Relaxed structures: Ia-3 In2O3(110) on Ia-3 Y2O3(110)

1 cell of In2O3(110) on 1 of Y2O3(110), with [1-1-1] along [1-1-1]; the film is strained by +4.3% and +4.3% in the plane and −3.5% along its normal. The learned potential PET-MAD placed the film on the substrate, for up to three pairs of terminations. DFT then relaxed up to 6 Å on each side of the interface, with the rest of the substrate held and the rest of the film rigid, and the same atoms of each slab alone.

The interface (48 In, 132 O and 40 Y atoms), relaxed in r2SCAN+rVV10:
220
Lattice="9.167 0 0 -3.0557 8.6428 0 0 0 51.2" pbc="T T F"
O 3.828 2.338 6.647
O 0.858 4.26 6.584
Y 4.315 0.217 6.773
O 6.652 5.924 6.803
O 2.449 6.985 6.845
Y 1.542 2.227 6.952
Y 4.61 6.529 6.979
Y -1.24 4.171 7.127
O 2.268 0.02 7.191
O -0.659 1.963 7.155
Y 1.724 5.346 8.293
O 5.252 7.834 8.528
O 5.252 0.819 8.592
O 4.039 5.229 8.57
Y -1.715 7.266 8.604
Y 4.409 2.998 8.683
O 6.603 3.384 8.825
O -0.465 5.402 8.827
Y 7.477 1.26 8.931
O 2.087 3.108 8.87
O -0.732 8.544 10.24
O 2.057 6.441 10.315
Y 4.379 6.633 10.36
O -0.462 2.312 10.507
Y 4.58 0.002 10.593
Y -1.515 4.332 10.579
O 6.586 6.342 10.641
Y 1.736 2.026 10.81
O 4.054 2.213 10.811
O 6.852 0.077 10.903
Y -1.329 7.422 12.2
O 6.584 3.242 12.279
O 4.05 5.587 12.288
Y 7.838 1.361 12.443
O -0.473 5.26 12.361
Y 1.726 5.683 12.443
O 2.061 3.468 12.526
O 0.862 0.806 12.607
O 0.861 7.841 12.599
Y 4.385 3.381 12.686
O 3.917 8.638 13.995
Y 7.441 4.462 14.071
O -2.329 6.713 14.076
O 3.783 1.839 14.233
Y 1.528 2.161 14.314
Y 4.583 6.482 14.314
O -0.727 2.482 14.396
O 5.25 4.326 14.634
O 2.329 6.251 14.552
Y 1.726 8.502 14.558
Y 7.838 0.94 15.942
O 2.194 3.515 16.022
O -0.862 5.123 16.03
O 0.994 0.853 16.103
Y 4.385 2.96 16.186
Y -1.726 7.282 16.186
O 5.638 1.08 16.349
O 5.117 7.377 16.341
O 0.473 7.704 16.268
Y 1.329 5.542 16.429
O 5.385 4.231 17.738
O 8.173 2.119 17.819
Y 1.329 2.301 17.814
O 2.583 6.624 17.975
Y 4.583 0 18.057
O 3.529 2.018 18.138
Y -1.528 4.321 18.057
Y 4.782 6.342 18.3
O -2.061 6.524 18.295
O 0.727 4.412 18.376
Y 4.78 3.1 19.69
O 0.994 1.271 19.77
O 0.475 7.561 19.762
O 5.632 0.939 19.855
Y 7.836 1.36 19.924
Y 1.727 5.685 19.933
O 5.113 7.79 20.006
O 6.97 3.521 20.079
O 3.916 5.129 20.094
Y -1.726 7.71 20.162
O 0.873 4.319 21.492
Y 4.383 0.14 21.573
O 3.791 2.409 21.581
O 6.842 6.166 21.703
Y 1.533 2.16 21.806
Y 4.577 6.484 21.804
O 2.325 6.799 21.88
O 8.441 1.935 22.02
Y -1.317 4.187 22.03
O 2.192 0.01 22.092
O 5.246 0.816 23.525
Y 1.734 5.272 23.45
O 5.244 7.856 23.489
O 4.059 5.197 23.616
Y -1.727 7.283 23.642
Y 4.399 2.987 23.688
O 6.604 3.412 23.745
O 2.069 3.045 23.84
O -0.471 5.405 23.83
Y 7.437 1.25 23.897
O -0.656 8.577 25.13
O 2.091 6.576 25.216
In 4.403 6.695 25.23
O -0.414 2.37 25.403
In -1.516 4.373 25.443
In 4.608 0.033 25.497
O 6.551 6.356 25.556
In 1.752 2.015 25.691
O 6.844 0.121 25.801
O 4.04 2.15 25.754
O 6.559 3.316 26.992
O 4.016 5.603 27.005
In -1.287 7.457 26.968
O -0.419 5.327 27.084
In 7.884 1.42 27.188
In 1.728 5.708 27.194
O 0.929 0.814 27.345
O 2.085 3.55 27.254
In 4.38 3.442 27.408
O 0.863 7.842 27.383
O 7.049 0.015 28.604
O -2.363 6.701 28.647
In 7.412 4.482 28.67
O 3.79 1.854 28.853
In 1.543 2.197 28.909
In 4.603 6.516 28.898
O -0.71 2.547 28.96
In 1.787 8.557 29.141
O 5.216 4.374 29.211
O 2.404 6.331 29.17
In 7.87 0.944 30.413
O 0.991 0.848 30.55
O 2.157 3.573 30.466
O -0.865 5.185 30.459
In 4.383 2.97 30.629
In -1.695 7.339 30.629
O 0.458 7.71 30.705
O 5.692 1.075 30.79
In 1.309 5.584 30.843
O 5.166 7.404 30.797
O 5.435 4.22 32.049
O 8.21 2.206 32.102
In 1.349 2.385 32.137
O 2.615 6.672 32.298
In 4.601 0.036 32.36
O 3.532 2.044 32.421
In -1.51 4.358 32.36
In 4.797 6.331 32.581
O -2.062 6.51 32.618
O 0.71 4.497 32.671
O 0.981 1.313 33.922
In 4.837 3.133 33.877
O 0.452 7.64 33.931
O 5.69 1.006 34.014
In 7.841 1.379 34.091
In 1.762 5.746 34.091
O 5.151 7.868 34.168
O 7.01 3.531 34.26
O 3.985 5.143 34.251
In -1.728 7.772 34.306
O 0.935 4.338 35.51
In 4.358 0.159 35.6
O 3.759 2.392 35.566
In 1.546 2.197 35.823
O 6.848 6.179 35.763
In 4.598 6.519 35.822
O 2.35 6.858 35.885
In -1.267 4.236 36.045
O 2.154 0.056 36.135
O -0.667 2.001 36.081
In 1.759 5.265 37.34
O 5.246 0.864 37.386
O 5.213 7.894 37.392
O 4.047 5.17 37.476
In 4.416 3.017 37.556
O 6.569 3.389 37.632
In -1.729 7.292 37.555
O 2.111 3.082 37.723
O -0.419 5.397 37.716
In 7.42 1.263 37.769
O 2.098 6.527 39.028
O -0.676 8.541 38.976
In 4.404 6.706 39.063
O -0.441 2.351 39.225
In 4.601 0.037 39.286
In -1.51 4.357 39.287
O 6.587 6.366 39.347
In 1.741 2.009 39.508
O 4.049 2.188 39.545
O 6.822 0.175 39.598
O 4.049 5.603 40.84
In -1.259 7.452 40.774
O 6.541 3.324 40.865
O -0.399 5.298 40.943
In 7.874 1.42 41.006
In 1.737 5.695 40.969
O 2.085 3.541 41.124
O 0.912 0.823 41.167
In 4.363 3.457 41.197
O 0.902 7.842 41.186
O 6.766 6.628 42.346
O 3.927 8.628 42.397
In 7.389 4.453 42.545
O 3.702 1.795 42.624
In 1.497 2.198 42.825
O -0.721 2.548 42.813
In 4.604 6.494 42.776
O 2.433 6.326 42.953
In 1.761 8.557 43.042
O 5.204 4.367 43.119
In 7.898 0.816 44.159
O 0.879 0.804 44.291
In 4.32 2.903 44.306
O 2.289 3.681 44.34
O -0.964 5.22 44.34
In 1.089 5.491 44.299
In -1.728 7.364 44.255
O 0.423 7.552 44.402
O 5.785 1.385 44.502
O 5.266 7.366 44.608

The strained slab of Ia-3 In2O3(110) alone (48 In and 72 O atoms), relaxed in r2SCAN+rVV10:
120
Lattice="9.167 0 0 -3.0557 8.6428 0 0 0 33.6" pbc="T T F"
O -0.614 8.591 7.094
O 2.268 6.656 7.178
O -0.231 2.713 7.374
O 6.458 6.189 7.378
In 4.389 6.868 7.44
In 4.587 0.043 7.524
In -1.497 4.39 7.514
O 6.866 0.226 7.591
O 3.992 2.11 7.642
In 1.817 1.932 7.673
In -1.329 7.453 8.759
O 6.543 3.286 8.903
In 7.889 1.464 8.975
O -0.425 5.393 9.006
O 4.046 5.555 9.001
In 1.75 5.708 9.074
O 0.846 0.803 9.248
O 2.098 3.552 9.187
In 4.368 3.39 9.281
O 0.847 7.801 9.349
O 7.057 0.019 10.468
O 6.796 6.699 10.52
In 7.384 4.476 10.619
O 3.77 1.838 10.769
In 1.514 2.203 10.818
O -0.727 2.555 10.848
In 4.601 6.497 10.853
O 5.235 4.338 11.123
O 2.415 6.319 11.092
In 1.798 8.549 11.054
In 7.868 0.946 12.318
O 2.155 3.575 12.37
O -0.867 5.188 12.363
O 0.989 0.851 12.454
In 4.381 2.973 12.533
In -1.697 7.341 12.534
O 0.456 7.713 12.61
O 5.69 1.078 12.694
In 1.307 5.587 12.747
O 5.164 7.406 12.701
O 8.207 2.208 14.006
In 1.347 2.388 14.041
O 5.433 4.223 13.954
O 2.613 6.675 14.202
In 4.599 0.039 14.265
O 3.529 2.047 14.325
In -1.513 4.361 14.264
In 4.795 6.333 14.486
O -2.064 6.512 14.523
O 0.708 4.499 14.576
O 0.979 1.315 15.826
In 4.835 3.135 15.782
O 0.45 7.643 15.835
O 5.688 1.009 15.918
In 7.839 1.382 15.996
In 1.76 5.748 15.996
O 5.149 7.871 16.072
O 7.008 3.534 16.165
O 3.983 5.146 16.155
In -1.73 7.775 16.21
O 0.933 4.34 17.415
In 4.356 0.161 17.504
O 3.757 2.394 17.471
In 1.544 2.199 17.727
O 6.846 6.182 17.668
In 4.596 6.522 17.726
O 2.348 6.86 17.789
In -1.269 4.239 17.95
O 2.151 0.058 18.039
O -0.669 2.004 17.985
In 1.757 5.267 19.244
O 5.244 0.866 19.29
O 5.211 7.897 19.297
O 4.045 5.172 19.381
In 4.414 3.02 19.46
O 6.567 3.392 19.536
In -1.731 7.294 19.46
O 2.108 3.085 19.628
O -0.421 5.399 19.62
In 7.418 1.265 19.674
O 2.096 6.53 20.933
O -0.679 8.544 20.88
In 4.402 6.709 20.968
O -0.443 2.353 21.129
In 4.599 0.04 21.191
In -1.512 4.36 21.191
O 6.585 6.368 21.252
In 1.739 2.012 21.412
O 4.047 2.191 21.449
O 6.82 0.178 21.502
O 4.046 5.606 22.745
In -1.261 7.455 22.678
O 6.539 3.326 22.77
O -0.401 5.3 22.847
In 7.871 1.423 22.91
In 1.735 5.698 22.874
O 2.083 3.543 23.028
O 0.91 0.826 23.072
In 4.361 3.459 23.101
O 0.9 7.845 23.09
O 6.764 6.63 24.251
O 3.925 8.63 24.302
In 7.387 4.455 24.449
O 3.7 1.797 24.528
In 1.495 2.2 24.73
O -0.723 2.551 24.718
In 4.602 6.497 24.68
O 2.431 6.329 24.857
In 1.759 8.559 24.946
O 5.202 4.37 25.023
In 7.896 0.818 26.063
O 0.877 0.807 26.196
In 4.317 2.906 26.21
O 2.287 3.684 26.244
O -0.966 5.222 26.245
In 1.087 5.494 26.204
In -1.73 7.367 26.16
O 0.421 7.555 26.306
O 5.782 1.388 26.406
O 5.264 7.369 26.512

The interface (48 In, 132 O and 40 Y atoms), relaxed in r2SCAN+rVV10:
220
Lattice="9.167 0 0 -3.0557 8.6428 0 0 0 51.2" pbc="T T F"
O 5.155 0.825 6.589
Y 1.737 5.123 6.636
O 5.423 8.007 6.602
O 3.927 5.138 6.676
Y 4.38 2.929 6.837
O -0.431 5.522 6.799
O 2.05 3.072 6.923
Y -1.753 7.263 6.851
Y 7.308 1.183 7.01
O 6.492 3.27 6.985
Y 4.395 6.605 8.215
O -0.757 8.548 8.215
O 2.039 6.404 8.345
O -0.489 2.272 8.5
Y -1.496 4.283 8.466
Y 1.501 8.625 8.532
O 6.604 6.33 8.621
Y 1.686 2.013 8.818
O 6.793 0.095 8.868
O 4.019 2.173 8.861
Y -1.328 7.403 10.231
O 6.594 3.25 10.279
O 4.067 5.609 10.258
Y 7.82 1.367 10.442
O -0.473 5.261 10.363
O 2.052 3.471 10.528
Y 1.728 5.679 10.462
O 0.85 0.788 10.617
O 0.835 7.836 10.604
Y 4.398 3.394 10.682
O 3.917 8.638 11.992
Y 7.441 4.462 12.068
O -2.329 6.713 12.073
O 3.783 1.839 12.23
Y 1.528 2.161 12.311
Y 4.583 6.482 12.311
O -0.727 2.482 12.392
O 2.329 6.251 12.549
O 5.25 4.326 12.63
Y 1.726 8.502 12.554
Y 7.838 0.94 13.939
O 2.194 3.515 14.018
O -0.862 5.123 14.027
O 0.994 0.853 14.1
Y 4.385 2.96 14.182
Y -1.726 7.282 14.182
O 5.638 1.08 14.346
O 5.117 7.377 14.338
O 0.473 7.704 14.265
Y 1.329 5.542 14.425
O 5.385 4.231 15.734
O 8.173 2.119 15.816
Y 1.329 2.301 15.81
O 2.583 6.624 15.972
Y 4.583 0 16.053
O 3.529 2.018 16.135
Y -1.528 4.321 16.053
Y 4.782 6.342 16.297
O -2.061 6.524 16.291
O 0.727 4.412 16.373
Y 4.782 3.101 17.681
O 5.638 0.939 17.842
O 0.994 1.265 17.769
O 0.473 7.563 17.761
Y 7.838 1.361 17.925
Y 1.726 5.683 17.925
O 5.117 7.789 18.007
O 6.973 3.52 18.08
O 3.917 5.128 18.088
Y -1.726 7.703 18.168
O 0.867 4.317 19.474
Y 4.385 0.141 19.561
O 3.791 2.395 19.564
O 6.839 6.163 19.708
Y 1.533 2.164 19.791
Y 4.585 6.482 19.801
O 2.327 6.802 19.885
O 8.444 1.931 20.026
Y -1.324 4.185 20.029
O 2.197 0.008 20.116
Y 1.727 5.261 21.44
O 5.241 0.796 21.528
O 5.255 7.841 21.496
O 4.053 5.184 21.594
Y 4.389 2.97 21.677
O 6.589 3.385 21.729
Y -1.72 7.281 21.67
O 2.057 3.049 21.817
O -0.477 5.398 21.816
Y 7.432 1.224 21.898
O -0.706 8.529 23.219
O 2.05 6.422 23.324
Y 4.398 6.635 23.308
O -0.484 2.292 23.462
Y -1.524 4.328 23.52
O 6.591 6.351 23.627
Y 1.535 8.637 23.572
O 6.849 0.112 23.839
Y 1.722 1.994 23.758
O 4.043 2.211 23.779
In -1.324 7.386 25.124
O 6.506 3.21 25.163
O 3.997 5.509 25.179
In 7.834 1.336 25.31
O -0.426 5.256 25.276
O 2.048 3.48 25.435
In 1.696 5.625 25.359
O 0.848 0.709 25.495
O 0.805 7.765 25.538
In 4.349 3.369 25.562
O 3.934 8.566 26.717
In 7.37 4.383 26.828
O 6.753 6.597 26.787
O 3.744 1.76 26.979
In 1.489 2.096 27.056
O -0.751 2.449 27.099
In 4.556 6.415 27.065
O 2.362 6.254 27.332
In 1.731 8.457 27.297
O 5.179 4.28 27.385
In 7.821 0.85 28.553
O 2.103 3.479 28.612
O -0.903 5.093 28.605
O 0.946 0.75 28.699
In 4.33 2.871 28.779
In -1.745 7.243 28.774
O 5.646 0.975 28.937
O 5.116 7.325 28.947
O 0.397 7.618 28.86
In 1.258 5.488 28.993
O 8.158 2.109 30.24
O 5.383 4.124 30.188
In 1.297 2.289 30.275
O 2.563 6.576 30.436
In 7.605 4.262 30.498
In 1.494 8.582 30.499
O 3.48 1.948 30.559
In 4.745 6.234 30.72
O 0.659 4.4 30.81
O -2.114 6.413 30.756
In 4.785 3.036 32.016
O 0.929 1.216 32.06
O 0.4 7.544 32.069
O 5.638 0.91 32.152
In 7.79 1.283 32.23
In 1.71 5.649 32.23
O 5.099 7.772 32.306
O 6.958 3.435 32.399
O 3.934 5.047 32.389
In -1.78 7.676 32.444
O 0.883 4.241 33.649
In 4.306 0.063 33.738
O 3.707 2.296 33.705
O 6.796 6.083 33.902
In 1.494 2.1 33.961
In 4.546 6.423 33.96
O 2.298 6.761 34.023
O 8.448 1.905 34.219
In -1.319 4.14 34.184
O -0.954 8.602 34.273
O 5.194 0.767 35.524
In 1.707 5.169 35.478
O 5.161 7.798 35.531
O 3.995 5.073 35.615
In 4.364 2.921 35.694
In -1.78 7.195 35.694
O 6.517 3.293 35.77
In 7.369 1.167 35.907
O 2.059 2.986 35.862
O -0.471 5.3 35.855
O -0.728 8.445 37.114
O 2.046 6.431 37.166
In 4.352 6.61 37.201
O -0.493 2.254 37.363
In 7.605 4.261 37.425
In 1.493 8.583 37.425
O 6.535 6.269 37.486
In 1.689 1.913 37.646
O 6.77 0.079 37.736
O 3.997 2.092 37.683
In -1.327 7.358 38.942
O 6.512 3.222 38.996
O 3.985 5.538 38.987
O -0.473 5.231 39.079
In 7.821 1.328 39.156
O 2.044 3.451 39.233
In 1.678 5.604 39.156
O 0.878 0.725 39.316
O 0.847 7.756 39.325
In 4.332 3.354 39.371
In 7.349 4.394 40.633
O 6.735 6.623 40.601
O 3.912 8.605 40.57
O 3.759 1.75 40.845
In 4.547 6.446 40.834
In 1.52 2.1 40.869
O -0.734 2.461 40.925
In 1.762 8.472 41.07
O 5.148 4.282 41.227
O 2.352 6.245 41.17
O -0.872 5.139 42.343
In 7.832 0.911 42.413
O 2.191 3.497 42.45
O 0.935 0.752 42.503
In -1.768 7.233 42.62
In 4.314 2.843 42.718
O 5.107 7.385 42.689
O 0.406 7.55 42.681
O 5.658 1.024 42.785
In 1.306 5.487 42.931
In 1.216 2.359 44.025
O 8.208 2.175 44.071
O 5.34 4.069 44.12
In 7.612 4.253 44.17
In 1.481 8.553 44.184
O 3.272 1.587 44.315
In 4.759 6.073 44.255
O 2.681 6.754 44.302
O 6.882 6.291 44.521
O 0.59 4.345 44.601

The strained slab of Ia-3 In2O3(110) alone (48 In and 72 O atoms), relaxed in r2SCAN+rVV10:
120
Lattice="9.167 0 0 -3.0557 8.6428 0 0 0 33.6" pbc="T T F"
O 3.882 5.572 7.096
O 6.423 2.916 7.189
O -0.429 5.389 7.319
O 0.755 0.619 7.351
In 7.887 1.399 7.406
O 2.165 3.492 7.424
In 1.714 5.571 7.446
In -1.098 7.456 7.411
O 0.947 7.724 7.369
In 4.311 3.481 7.549
O 3.949 8.575 8.58
In 7.389 4.382 8.655
O 6.717 6.615 8.74
O 3.767 1.745 8.889
In 1.546 2.092 8.874
In 4.549 6.446 8.923
O -0.665 2.499 9.081
In 1.766 8.485 9.161
O 5.224 4.311 9.305
O 2.388 6.312 9.354
In 7.845 0.835 10.503
O 2.122 3.471 10.53
O -0.922 5.093 10.511
O 0.957 0.751 10.576
In 4.332 2.874 10.691
In -1.752 7.239 10.725
O 5.671 0.968 10.84
O 0.382 7.64 10.757
In 1.241 5.484 10.919
O 5.104 7.336 10.858
O 5.383 4.121 12.098
O 8.158 2.107 12.151
In 1.297 2.286 12.186
O 2.563 6.573 12.347
In 7.605 4.259 12.409
In 1.494 8.58 12.41
O 3.48 1.945 12.47
In 4.745 6.232 12.63
O 0.659 4.398 12.721
O -2.114 6.411 12.667
In 4.785 3.034 13.927
O 0.93 1.214 13.971
O 0.4 7.541 13.98
O 5.638 0.907 14.063
In 7.79 1.28 14.141
In 1.71 5.647 14.141
O 5.099 7.769 14.217
O 6.958 3.432 14.31
O 3.934 5.044 14.3
In -1.779 7.673 14.355
In 4.306 0.06 15.649
O 3.707 2.293 15.616
O 0.883 4.239 15.56
O 6.796 6.08 15.813
In 1.494 2.098 15.872
In 4.546 6.42 15.871
O 2.298 6.759 15.934
O 8.448 1.902 16.13
In -1.319 4.137 16.095
O -0.954 8.6 16.184
O 5.194 0.765 17.435
In 1.707 5.166 17.389
O 5.161 7.795 17.442
O 3.995 5.071 17.526
In 4.364 2.918 17.605
In -1.78 7.193 17.605
O 6.517 3.29 17.681
In 7.369 1.164 17.819
O 2.059 2.983 17.773
O -0.471 5.298 17.765
O -0.728 8.443 19.025
O 2.046 6.428 19.078
In 4.353 6.607 19.112
O -0.492 2.252 19.274
In 7.605 4.258 19.336
In 1.493 8.581 19.336
O 6.535 6.267 19.397
O 6.77 0.076 19.647
In 1.689 1.91 19.557
O 3.997 2.089 19.594
O 6.512 3.22 20.907
O 3.985 5.535 20.898
In -1.327 7.355 20.853
O -0.473 5.229 20.99
In 7.821 1.325 21.067
O 2.044 3.448 21.144
In 1.678 5.602 21.067
O 0.878 0.723 21.227
O 0.847 7.754 21.236
In 4.332 3.352 21.282
In 7.349 4.391 22.544
O 6.736 6.621 22.512
O 3.912 8.602 22.481
In 4.547 6.444 22.745
O 3.759 1.747 22.756
In 1.52 2.097 22.78
O -0.734 2.458 22.836
In 1.762 8.469 22.981
O 5.148 4.28 23.138
O 2.352 6.242 23.081
In 7.832 0.908 24.324
O -0.872 5.136 24.254
O 0.935 0.749 24.414
O 2.191 3.494 24.361
In -1.768 7.231 24.531
In 4.315 2.84 24.629
O 5.107 7.382 24.6
O 0.407 7.547 24.592
O 5.658 1.021 24.696
In 1.306 5.485 24.842
In 1.216 2.357 25.936
O 8.209 2.172 25.982
O 5.34 4.066 26.031
In 7.612 4.25 26.081
In 1.481 8.55 26.095
O 3.272 1.584 26.226
In 4.759 6.071 26.166
O 2.681 6.752 26.213
O 6.882 6.289 26.432
O 0.59 4.343 26.512

The interface (48 In, 132 O and 40 Y atoms), relaxed in r2SCAN+rVV10:
220
Lattice="9.167 0 0 -3.0557 8.6428 0 0 0 51.2" pbc="T T F"
O 5.155 0.825 6.649
Y 1.737 5.123 6.696
O 3.927 5.138 6.736
O 5.423 8.007 6.662
Y 4.38 2.929 6.896
O -0.431 5.522 6.858
Y -1.753 7.263 6.91
O 2.05 3.072 6.982
O 6.492 3.27 7.044
Y 7.308 1.183 7.069
Y 4.395 6.605 8.274
O -0.757 8.548 8.274
O 2.039 6.404 8.405
Y -1.496 4.283 8.525
O -0.489 2.272 8.559
Y 1.501 8.625 8.592
O 6.604 6.33 8.681
O 6.793 0.095 8.928
Y 1.686 2.013 8.877
O 4.019 2.173 8.92
O 6.594 3.25 10.338
O 4.067 5.609 10.318
Y -1.328 7.403 10.291
O -0.473 5.261 10.422
Y 7.82 1.367 10.502
Y 1.728 5.679 10.521
O 2.052 3.471 10.588
O 0.85 0.788 10.677
Y 4.398 3.394 10.742
O 0.835 7.836 10.663
Y 7.441 4.462 12.127
O -2.329 6.713 12.133
O 3.917 8.638 12.051
O 3.783 1.839 12.289
Y 1.528 2.161 12.37
Y 4.583 6.482 12.37
O -0.727 2.482 12.452
O 2.329 6.251 12.608
Y 1.726 8.502 12.614
O 5.25 4.326 12.69
Y 7.838 0.94 13.998
O 2.194 3.515 14.078
O -0.862 5.123 14.086
O 0.994 0.853 14.159
Y 4.385 2.96 14.242
Y -1.726 7.282 14.242
O 0.473 7.704 14.324
O 5.638 1.08 14.406
O 5.117 7.377 14.397
Y 1.329 5.542 14.485
O 5.385 4.231 15.794
O 8.173 2.119 15.875
Y 1.329 2.301 15.87
O 2.583 6.624 16.032
Y 4.583 0 16.113
Y -1.528 4.321 16.113
O 3.529 2.018 16.194
O 0.727 4.412 16.432
Y 4.782 6.342 16.356
O -2.061 6.524 16.351
Y 4.782 3.101 17.741
O 0.994 1.265 17.829
O 0.473 7.563 17.82
O 5.638 0.939 17.902
Y 7.838 1.361 17.984
Y 1.726 5.683 17.984
O 6.973 3.52 18.14
O 3.917 5.128 18.148
O 5.117 7.789 18.067
Y -1.726 7.703 18.227
O 0.867 4.324 19.535
Y 4.385 0.138 19.625
O 3.775 2.375 19.594
O 6.845 6.174 19.78
Y 1.517 2.169 19.85
Y 4.589 6.495 19.86
O 2.327 6.806 19.945
O 8.434 1.922 20.064
Y -1.328 4.186 20.078
O 2.197 0.015 20.233
Y 1.714 5.263 21.487
O 5.233 0.777 21.62
O 4.019 5.204 21.647
O 5.279 7.815 21.572
Y 4.378 2.99 21.671
O 2.051 3.065 21.848
O 6.568 3.405 21.756
O -0.469 5.431 21.848
Y -1.708 7.272 21.761
Y 7.463 1.218 21.952
O -0.4 2.384 23.257
Y 4.402 6.566 23.379
Y -1.468 4.291 23.527
O 1.998 6.403 23.494
O -0.661 8.399 23.508
Y 4.646 0.071 23.672
O 3.954 2.24 23.666
O 6.561 6.296 23.707
Y 1.645 1.88 23.76
O 6.914 0.025 23.865
O 6.655 3.189 25.142
In 1.739 5.182 25.239
O 4.001 5.222 25.18
O -0.403 5.302 25.342
In -1.58 7.365 25.285
O 0.398 0.632 25.405
In 4.518 3.087 25.504
In 7.422 1.122 25.591
O 2.106 3.089 25.592
O 5.082 0.954 25.75
In 7.407 4.296 26.881
O -0.445 8.39 26.871
O 2.096 6.199 27.003
O 6.569 6.385 26.977
In 1.245 1.683 27.086
In 4.407 6.076 27.151
O 4.047 8.213 27.207
O 8.234 2.307 27.268
O 5.214 3.938 27.352
In 1.73 8.338 27.376
O 2.124 3.084 28.493
O -0.681 5.053 28.568
In -1.299 7.274 28.574
In 7.632 0.919 28.834
O 5.393 1.275 28.812
In 1.51 5.246 28.849
O 0.723 0.569 28.889
In 4.322 3.203 29.09
O 3.697 5.431 29.125
O 0.876 7.397 29.162
In 1.305 2.17 30.346
O -2.182 6.572 30.392
O 3.963 8.184 30.398
O 8.184 2.266 30.482
In 4.793 0.144 30.561
O 5.662 4.046 30.638
In -1.352 4.418 30.562
O 3.483 2.039 30.722
O 0.954 4.353 30.729
In 4.811 6.173 30.775
O 0.966 0.908 32.034
O 0.685 7.537 31.982
In 7.827 0.729 32.069
O 3.505 5.085 32.231
In 4.574 3.078 32.293
In -1.537 7.398 32.292
O 5.644 1.07 32.353
In 1.323 5.426 32.514
O -0.985 5.247 32.551
O 5.409 7.26 32.604
In 1.283 8.624 33.81
O 8.194 1.801 33.855
O 3.486 2.108 33.947
O 5.668 4.117 33.864
In 1.334 1.735 34.024
In 4.358 6.011 34.024
O 0.968 3.889 34.1
In -1.32 3.984 34.239
O 2.134 6.614 34.183
O -0.89 8.225 34.193
O 5.185 7.419 35.443
O 5.417 0.722 35.499
In 4.817 2.955 35.532
O -0.728 5.577 35.696
In 7.63 0.917 35.756
O 3.77 4.899 35.817
In 1.522 5.237 35.754
O 0.675 1.113 36.013
In -1.78 7.521 35.978
O 7.022 3.058 36.067
O 3.929 2.25 37.318
O 0.907 3.862 37.325
In 4.361 6.492 37.273
O 2.073 6.587 37.409
In 4.759 0.097 37.488
In -1.319 4.465 37.488
O 6.539 6.36 37.649
O -0.449 8.368 37.564
O 7.065 0.032 37.656
In 1.755 1.851 37.702
O 6.796 3.215 38.908
In 1.716 5.05 38.996
O 4.021 5.23 38.961
O 0.449 0.763 39.157
In 4.575 3.077 39.219
In -1.537 7.399 39.219
O -0.467 5.391 39.28
In 7.435 1.105 39.44
O 5.127 0.926 39.477
O 2.354 2.939 39.531
In 7.379 4.304 40.706
O 2.071 6.153 40.773
O -0.421 8.433 40.798
In 1.302 1.694 40.938
In 4.383 6.062 40.902
O 6.519 6.459 40.875
O 8.263 2.291 41.1
O 5.218 3.914 41.118
O 4.035 8.216 41.056
In 1.756 8.3 41.129
O 2.193 3.129 42.33
O -0.646 5.129 42.279
In -1.269 7.304 42.477
O 5.473 1.319 42.557
O 0.729 0.566 42.746
In 1.516 5.263 42.708
In 7.678 0.916 42.758
O 3.687 5.431 42.885
In 4.359 3.2 42.974
O 0.916 7.39 43.051
In 1.278 2.299 44.091
In 4.856 0.211 44.239
O 8.296 2.309 44.224
In -1.319 4.392 44.188
In 5.03 6.266 44.232
O 5.697 4.204 44.335
O -2.083 6.537 44.273
O 3.831 8.076 44.273
O 3.391 1.729 44.434
O 0.854 4.391 44.54
